Relaxed surfaces of Ca2CeO4 (Pbam)

Miller indices refer to the conventional cell with roughly a = 5.8 Å, b = 10.0 Å, c = 3.5 Å. A slab's termination, or an adsorbate's site, needn't be the most stable one. Unless it was free, the lattice is the bulk crystal's, which may come from another functional.

A (010) slab (4 Ca, 2 Ce and 8 O atoms), relaxed in r2SCAN:
14
Lattice="3.5185 0 0 0 5.8101 0 0 0 24.5598" pbc="T T F"
O 1.759 1.215 7.984
Ca 0 2.428 8.251
O 0 4.329 9.405
Ce 1.759 5.768 9.758
O 0 1.316 10.326
Ca 0 3.266 11.654
O 1.759 4.918 11.772
O 1.759 2.013 12.788
Ca 0 0.361 12.906
O 0 4.221 14.233
Ce 1.759 2.863 14.802
O 0 1.424 15.155
Ca 0 5.334 16.309
O 1.759 4.12 16.576

A (010) slab with H added as an adsorbate (8 Ca, 4 Ce, 1 H and 16 O atoms, net moment 1 μB), relaxed in r2SCAN with the first 18 atoms held:
29
Lattice="3.5185 5.8101 0 -3.5185 5.8101 0 0 0 24.5598" pbc="T T F"
O -1.759 7.025 6.734
O 1.759 7.025 6.734
Ca 0 2.428 7.001
Ca 0 8.239 7.001
O 0 4.329 8.155
O 0 10.139 8.155
Ce -1.759 5.768 8.508
Ce 1.759 5.768 8.508
O 0 1.316 9.076
O 0 7.126 9.076
Ca 0 3.266 10.404
Ca 0 9.076 10.404
O -1.759 4.918 10.522
O 1.759 4.918 10.522
O -1.759 7.823 11.538
O 1.759 7.823 11.538
Ca 0 0.361 11.656
Ca 0 6.171 11.656
O -0.048 4.322 13.094
O 0.046 10.132 13.095
Ce 1.758 8.664 13.523
Ce 1.758 2.918 13.586
O -0.006 1.48 13.994
O 0.003 7.291 13.993
Ca 0.019 5.407 15.088
Ca -0.024 11.217 15.09
O 1.757 4.246 15.443
O -1.761 4.245 15.833
H -1.755 3.687 16.611

A (010) slab (8 Ca, 4 Ce and 16 O atoms), relaxed in r2SCAN with the first 18 atoms held:
28
Lattice="3.5185 5.8101 0 -3.5185 5.8101 0 0 0 24.5598" pbc="T T F"
O -1.759 7.025 6.734
O 1.759 7.025 6.734
Ca 0 2.428 7.001
Ca 0 8.239 7.001
O 0 4.329 8.155
O 0 10.139 8.155
Ce -1.759 5.768 8.508
Ce 1.759 5.768 8.508
O 0 1.316 9.076
O 0 7.126 9.076
Ca 0 3.266 10.404
Ca 0 9.076 10.404
O -1.759 4.918 10.522
O 1.759 4.918 10.522
O -1.759 7.823 11.538
O 1.759 7.823 11.538
Ca 0 0.361 11.656
Ca 0 6.171 11.656
O -0.008 4.222 12.983
O -0.009 10.031 12.983
Ce 1.75 8.677 13.55
Ce -1.769 8.674 13.553
O -0.009 1.427 13.903
O -0.008 7.236 13.904
Ca -0.016 5.336 15.059
Ca -0.018 11.147 15.058
O -1.776 4.126 15.324
O 1.743 4.119 15.326

A (010) slab (8 Ca, 4 Ce and 16 O atoms), relaxed in HSE06+D4 with the first 18 atoms held:
28
Lattice="3.5185 5.8101 0 -3.5185 5.8101 0 0 0 24.5598" pbc="T T F"
O -1.759 7.025 6.734
O 1.759 7.025 6.734
Ca 0 2.428 7.001
Ca 0 8.239 7.001
O 0 4.329 8.155
O 0 10.139 8.155
Ce -1.759 5.768 8.508
Ce 1.759 5.768 8.508
O 0 1.316 9.076
O 0 7.126 9.076
Ca 0 3.266 10.404
Ca 0 9.076 10.404
O -1.759 4.918 10.522
O 1.759 4.918 10.522
O -1.759 7.823 11.538
O 1.759 7.823 11.538
Ca 0 0.361 11.656
Ca 0 6.171 11.656
O 0 4.195 12.952
O 0 10.005 12.952
Ce -1.759 8.666 13.521
Ce 1.759 8.666 13.521
O 0 1.429 13.882
O 0 7.239 13.882
Ca 0 5.323 14.999
Ca 0 11.133 14.999
O -1.759 4.118 15.259
O 1.759 4.118 15.259

A (010) slab with H added as an adsorbate (8 Ca, 4 Ce, 1 H and 16 O atoms, net moment 1 μB), relaxed in HSE06+D4 with the first 18 atoms held:
29
Lattice="3.5185 5.8101 0 -3.5185 5.8101 0 0 0 24.5598" pbc="T T F"
O -1.759 7.025 6.734
O 1.759 7.025 6.734
Ca 0 2.428 7.001
Ca 0 8.239 7.001
O 0 4.329 8.155
O 0 10.139 8.155
Ce -1.759 5.768 8.508
Ce 1.759 5.768 8.508
O 0 1.316 9.076
O 0 7.126 9.076
Ca 0 3.266 10.404
Ca 0 9.076 10.404
O -1.759 4.918 10.522
O 1.759 4.918 10.522
O -1.759 7.823 11.538
O 1.759 7.823 11.538
Ca 0 0.361 11.656
Ca 0 6.171 11.656
O 0.024 4.303 13.058
O -0.024 10.113 13.058
Ce 1.759 2.913 13.542
Ce 1.759 8.649 13.544
O 0.084 1.473 13.976
O -0.084 7.283 13.975
Ca 0.026 5.393 15.031
Ca -0.026 11.203 15.031
O 1.759 4.196 15.359
O -1.759 4.331 15.863
H -1.757 3.79 16.649
